Relaxed structures from a DFT study of a free-standing (110) film of 2 cation layers cut from tetragonal (P42/nmc) ZrO2; indexed on a 3.6 × 3.6 × 5.2 Å cell, with 2 H2O taken up on each face per 26 Å² cell

They can include metastable forms, forms that only their symmetry keeps from distorting, and reference structures, such as a clean host or a free molecule. Many lattices were held, and may come from another functional. Learned potentials proposed many of the starting structures, and made any amorphous part.

A film (8 H, 12 O and 4 Zr atoms), relaxed in r2SCAN+rVV10:
24
Lattice="5.0837 0 0 0 5.2038 0 0 0 20.7" pbc="T T F"
H 3.784 1.296 7.007
H 3.834 3.898 7.008
H 2.265 2.714 7.75
H 0.268 0.112 7.751
O 3.496 1.679 7.84
O 4.122 4.281 7.841
O 0.932 0.807 7.987
O 1.601 3.409 7.987
Zr 0.024 2.531 9.078
Zr 2.508 5.132 9.077
O 3.81 1.005 10.284
O 3.806 3.607 10.285
O 1.267 1.548 10.418
O 1.265 4.15 10.417
Zr 5.051 0.024 11.625
Zr 2.564 2.626 11.626
O 4.143 1.751 12.715
O 3.473 4.353 12.715
O 1.578 0.88 12.865
O 0.954 3.482 12.864
H 4.804 2.448 12.953
H 2.811 5.05 12.954
H 1.286 1.27 13.693
H 1.244 3.873 13.692

A film (8 H, 12 O and 4 Zr atoms), relaxed in r2SCAN+rVV10:
24
Lattice="5.0837 0 0 0 5.2038 0 0 0 20.6" pbc="T T F"
H 1.277 1.258 6.99
H 1.298 3.86 6.99
H 2.855 2.429 7.675
H 4.805 5.031 7.676
O 0.979 0.863 7.814
O 1.597 3.465 7.813
O 3.508 1.725 7.902
O 4.152 4.327 7.902
Zr 2.587 0.005 9.025
Zr 5.074 2.606 9.025
O 3.83 1.032 10.3
O 1.289 1.571 10.3
O 3.831 3.634 10.301
O 1.289 4.173 10.3
Zr 5.073 0.003 11.576
Zr 2.587 2.605 11.576
O 4.152 1.724 12.699
O 3.508 4.326 12.7
O 1.597 0.862 12.787
O 0.979 3.464 12.786
H 4.805 2.427 12.925
H 2.855 5.029 12.926
H 1.299 1.257 13.61
H 1.277 3.859 13.61

A film (8 H, 12 O and 4 Zr atoms), relaxed in r2SCAN+rVV10:
24
Lattice="5.0837 0 0 0 5.2038 0 0 0 20.7" pbc="T T F"
H 1.3 1.133 6.998
H 3.84 1.476 6.997
H 2.384 2.834 7.767
H 4.926 4.975 7.767
O 0.993 0.898 7.878
O 3.535 1.708 7.878
O 1.668 3.488 7.963
O 4.21 4.321 7.963
Zr 0.057 2.652 9.079
Zr 2.598 5.158 9.078
O 3.842 1.051 10.323
O 1.3 1.554 10.323
O 3.843 3.653 10.379
O 1.3 4.156 10.378
Zr 0.056 0.049 11.623
Zr 2.599 2.555 11.623
O 1.669 0.885 12.738
O 4.211 1.719 12.738
O 0.994 3.499 12.824
O 3.536 4.308 12.825
H 2.384 0.232 12.937
H 4.927 2.372 12.935
H 1.301 3.735 13.703
H 3.845 4.07 13.703
